Relaxed crystal structures

Sc3Ir4Zn (P4/mmm), relaxed in LDA:
{"group": "P4/mmm", "cell": {"a": 3.136, "c": 12.258}, "sites": [["Sc", "1a", 0, 0, 0], ["Sc", "2g", 0, 0, 0.261], ["Ir", "2h", 0.5, 0.5, 0.1287], ["Ir", "2h", 0.5, 0.5, 0.386], ["Zn", "1b", 0, 0, 0.5]]}

CeIr2B (I41/amd), relaxed in r2SCAN:
{"group": "I4_1/amd", "origin": 2, "cell": {"a": 3.901, "c": 33.663}, "sites": [["Ce", "8e", 0, 0.25, 0.0511], ["Ir", "4a", 0, 0.75, 0.125], ["Ir", "4b", 0, 0.25, 0.375], ["Ir", "8e", 0, 0.25, 0.22], ["B", "8e", 0, 0.25, 0.1546]]}

CeIr2B (P6222), relaxed in r2SCAN:
{"group": "P6_222", "cell": {"a": 5.599, "c": 7.15}, "sites": [["Ce", "3c", 0.5, 0, 0], ["Ir", "6i", 0.1409, 0.2818, 0], ["B", "3d", 0.5, 0, 0.5]]}

WIr11 (P-3m1), no spin, relaxed in r2SCAN:
{"group": "P-3m1", "cell": {"a": 5.45, "c": 6.675}, "sites": [["W", "1a", 0, 0, 0], ["Ir", "3e", 0.5, 0, 0], ["Ir", "2d", "1/3", "2/3", 0.3266], ["Ir", "6i", 0.8339, 0.1661, 0.3318]]}

Ir5ZnGa4 (P4/mmm), relaxed in r2SCAN:
{"group": "P4/mmm", "cell": {"a": 3.02, "c": 15.078}, "sites": [["Ir", "1a", 0, 0, 0], ["Ir", "2g", 0, 0, 0.1996], ["Ir", "2g", 0, 0, 0.3979], ["Zn", "1d", 0.5, 0.5, 0.5], ["Ga", "2h", 0.5, 0.5, 0.1011], ["Ga", "2h", 0.5, 0.5, 0.3042]]}
